Relaxed surfaces of MnSnRuIr (P42/mmc)

Miller indices refer to the conventional cell with roughly a = 4.4 Å, c = 6.2 Å. A slab's termination, or an adsorbate's site, needn't be the most stable one. Unless it was free, the lattice is the bulk crystal's, which may come from another functional.

A (100) slab (16 Ir, 16 Mn, 16 Ru and 16 Sn atoms), relaxed in RPBE with the first 32 atoms held:
64
Lattice="8.8832 0 0 0 12.8202 0 0 0 21.0824" pbc="T T F"
Sn 2.221 0.005 5.708
Sn 2.221 6.415 5.708
Sn 6.662 6.406 5.708
Sn 6.662 12.816 5.708
Mn 2.221 3.193 5.958
Mn 6.662 3.218 5.958
Mn 2.221 9.603 5.958
Mn 6.662 9.628 5.958
Ru 4.445 1.558 6.126
Ru 8.88 1.558 6.126
Ru 0.003 4.852 6.126
Ru 4.438 4.852 6.126
Ru 4.445 7.968 6.126
Ru 8.88 7.968 6.126
Ru 0.003 11.263 6.126
Ru 4.438 11.263 6.126
Mn 0 0 8.181
Mn 4.442 0 8.181
Ir 2.221 1.603 8.181
Ir 6.662 1.603 8.181
Sn 0 3.205 8.181
Sn 4.442 3.205 8.181
Ir 2.221 4.808 8.181
Ir 6.662 4.808 8.181
Mn 0 6.41 8.181
Mn 4.442 6.41 8.181
Ir 2.221 8.013 8.181
Ir 6.662 8.013 8.181
Sn 0 9.615 8.181
Sn 4.442 9.615 8.181
Ir 2.221 11.218 8.181
Ir 6.662 11.218 8.181
Sn 6.662 0.006 10.36
Ru 0 1.635 10.376
Ru 4.442 1.635 10.376
Mn 2.221 3.205 10.384
Mn 6.662 3.205 10.384
Ru 0 4.776 10.376
Ru 4.441 4.776 10.376
Sn 2.221 6.404 10.36
Sn 6.662 6.416 10.36
Ru 0 8.045 10.376
Ru 4.442 8.045 10.376
Mn 2.221 9.615 10.384
Mn 6.662 9.615 10.384
Ru 0 11.186 10.376
Ru 4.441 11.186 10.376
Sn 2.221 12.814 10.36
Ir 2.221 1.63 12.439
Ir 6.662 4.78 12.439
Ir 2.221 8.04 12.439
Ir 6.662 11.19 12.439
Ir 6.662 1.645 12.458
Ir 2.221 4.765 12.458
Ir 6.662 8.055 12.458
Ir 2.221 11.175 12.458
Mn 0 0 12.645
Mn 4.442 0 12.645
Mn 0 6.41 12.645
Mn 4.442 6.41 12.645
Sn 0 3.205 12.861
Sn 4.442 3.205 12.861
Sn 0 9.615 12.861
Sn 4.442 9.615 12.861

A (100) slab with N added as an adsorbate (16 Ir, 16 Mn, 1 N, 16 Ru and 16 Sn atoms, net moment 0.7 μB), relaxed in RPBE with the first 32 atoms held:
65
Lattice="8.8832 0 0 0 12.8202 0 0 0 21.0824" pbc="T T F"
Sn 0 3.205 5.703
Sn 4.442 3.205 5.703
Sn 0 9.615 5.703
Sn 4.442 9.615 5.703
Mn 0 0 5.907
Mn 4.442 0 5.907
Mn 0 6.41 5.907
Mn 4.442 6.41 5.907
Ir 2.221 1.642 6.111
Ir 6.662 1.653 6.097
Ir 2.221 4.757 6.097
Ir 6.662 4.768 6.111
Ir 2.221 8.052 6.111
Ir 6.662 8.064 6.097
Ir 2.221 11.167 6.097
Ir 6.662 11.179 6.111
Sn 2.221 0 8.181
Sn 6.662 0 8.181
Ru 0 1.603 8.181
Ru 4.442 1.603 8.181
Mn 2.221 3.205 8.181
Mn 6.662 3.205 8.181
Ru 0 4.808 8.181
Ru 4.442 4.808 8.181
Sn 2.221 6.41 8.181
Sn 6.662 6.41 8.181
Ru 0 8.013 8.181
Ru 4.442 8.013 8.181
Mn 2.221 9.615 8.181
Mn 6.662 9.615 8.181
Ru 0 11.218 8.181
Ru 4.442 11.218 8.181
Sn 0.005 3.203 10.337
Sn 4.433 3.205 10.331
Sn 0.007 9.613 10.296
Sn 4.436 9.617 10.332
Mn 4.442 -0.001 10.392
Mn 8.879 0.018 10.391
Ir 2.225 1.527 10.404
Ir 6.659 1.544 10.391
Ir 2.219 4.881 10.401
Ir 6.654 4.868 10.398
Mn 4.438 6.408 10.386
Mn 8.868 6.39 10.383
Ir 2.195 7.933 10.435
Ir 6.68 7.956 10.413
Ir 2.19 11.295 10.433
Ir 6.675 11.279 10.413
Ru 0.005 1.572 12.441
Ru 4.44 1.574 12.422
Ru 0.013 4.845 12.434
Ru 4.423 4.842 12.417
Ru 4.472 7.963 12.409
Ru 4.472 11.262 12.419
Ru 0.005 11.072 12.549
Mn 2.236 3.195 12.581
Mn 6.648 3.219 12.579
Ru 8.877 8.15 12.555
Mn 2.351 9.606 12.611
Mn 6.596 9.625 12.643
Sn 6.677 0.029 12.853
Sn 2.213 6.431 12.897
Sn 6.674 6.376 12.856
Sn 2.217 12.813 12.888
N 8.24 9.616 13.59

A (100) slab with O added as an adsorbate (16 Ir, 16 Mn, 1 O, 16 Ru and 16 Sn atoms, net moment 0.8 μB), relaxed in RPBE with the first 32 atoms held:
65
Lattice="8.8832 0 0 0 12.8202 0 0 0 21.0824" pbc="T T F"
Sn 0 3.205 5.703
Sn 4.442 3.205 5.703
Sn 0 9.615 5.703
Sn 4.442 9.615 5.703
Mn 0 0 5.907
Mn 4.442 0 5.907
Mn 0 6.41 5.907
Mn 4.442 6.41 5.907
Ir 2.221 1.642 6.111
Ir 6.662 1.653 6.097
Ir 2.221 4.757 6.097
Ir 6.662 4.768 6.111
Ir 2.221 8.052 6.111
Ir 6.662 8.064 6.097
Ir 2.221 11.167 6.097
Ir 6.662 11.179 6.111
Sn 2.221 0 8.181
Sn 6.662 0 8.181
Ru 0 1.603 8.181
Ru 4.442 1.603 8.181
Mn 2.221 3.205 8.181
Mn 6.662 3.205 8.181
Ru 0 4.808 8.181
Ru 4.442 4.808 8.181
Sn 2.221 6.41 8.181
Sn 6.662 6.41 8.181
Ru 0 8.013 8.181
Ru 4.442 8.013 8.181
Mn 2.221 9.615 8.181
Mn 6.662 9.615 8.181
Ru 0 11.218 8.181
Ru 4.442 11.218 8.181
Sn 4.433 3.205 10.343
Sn 8.879 3.204 10.322
Sn 0.012 9.614 10.282
Sn 4.43 9.616 10.34
Mn 4.438 0.002 10.386
Mn 8.876 0.008 10.42
Ir 2.216 1.532 10.402
Ir 6.656 1.541 10.396
Ir 2.211 4.874 10.398
Ir 6.652 4.875 10.404
Mn 4.436 6.408 10.382
Mn 8.871 6.395 10.409
Ir 2.195 7.924 10.421
Ir 6.678 7.95 10.42
Ir 2.191 11.302 10.424
Ir 6.668 11.282 10.418
Ru 4.422 1.541 12.417
Ru 8.876 1.619 12.446
Ru 0.002 4.8 12.439
Ru 4.413 4.877 12.414
Ru 4.458 7.932 12.404
Ru 4.46 11.297 12.412
Ru 8.86 8.183 12.508
Ru 0.004 11.053 12.499
Mn 2.246 3.196 12.579
Mn 6.62 3.218 12.581
Mn 2.332 9.602 12.588
Mn 6.577 9.624 12.613
Sn 6.696 0.028 12.869
Sn 2.161 6.448 12.885
Sn 6.694 6.382 12.876
Sn 2.169 12.801 12.884
O 8.07 9.633 13.739

A (100) slab (16 Ir, 16 Mn, 16 Ru and 16 Sn atoms), relaxed in RPBE with the first 32 atoms held:
64
Lattice="8.8832 0 0 0 12.8202 0 0 0 21.0824" pbc="T T F"
Sn 0 3.205 5.703
Sn 4.442 3.205 5.703
Sn 0 9.615 5.703
Sn 4.442 9.615 5.703
Mn 0 0 5.907
Mn 4.442 0 5.907
Mn 0 6.41 5.907
Mn 4.442 6.41 5.907
Ir 2.221 1.642 6.111
Ir 6.662 1.653 6.097
Ir 2.221 4.757 6.097
Ir 6.662 4.768 6.111
Ir 2.221 8.052 6.111
Ir 6.662 8.064 6.097
Ir 2.221 11.167 6.097
Ir 6.662 11.179 6.111
Sn 2.221 0 8.181
Sn 6.662 0 8.181
Ru 0 1.603 8.181
Ru 4.442 1.603 8.181
Mn 2.221 3.205 8.181
Mn 6.662 3.205 8.181
Ru 0 4.808 8.181
Ru 4.442 4.808 8.181
Sn 2.221 6.41 8.181
Sn 6.662 6.41 8.181
Ru 0 8.013 8.181
Ru 4.442 8.013 8.181
Mn 2.221 9.615 8.181
Mn 6.662 9.615 8.181
Ru 0 11.218 8.181
Ru 4.442 11.218 8.181
Sn 0.001 3.205 10.328
Sn 4.443 3.205 10.332
Sn 4.439 9.615 10.331
Sn 8.881 9.615 10.327
Mn 4.441 0.001 10.393
Mn 8.882 0 10.396
Ir 2.222 1.53 10.403
Ir 6.664 1.532 10.402
Ir 2.222 4.876 10.4
Ir 6.664 4.88 10.404
Mn 0 6.409 10.395
Mn 4.441 6.41 10.393
Ir 2.218 7.939 10.404
Ir 6.66 7.942 10.4
Ir 2.218 11.288 10.4
Ir 6.659 11.29 10.403
Ru 4.444 1.565 12.419
Ru 8.878 1.579 12.422
Ru 0.003 4.832 12.421
Ru 4.439 4.843 12.42
Ru 4.443 7.977 12.419
Ru 8.876 7.99 12.422
Ru 0.003 11.241 12.421
Ru 4.436 11.253 12.418
Mn 2.225 3.191 12.572
Mn 6.657 3.217 12.57
Mn 2.222 9.598 12.571
Mn 6.655 9.63 12.571
Sn 2.214 0.004 12.885
Sn 2.215 6.414 12.886
Sn 6.666 6.407 12.886
Sn 6.666 12.813 12.888
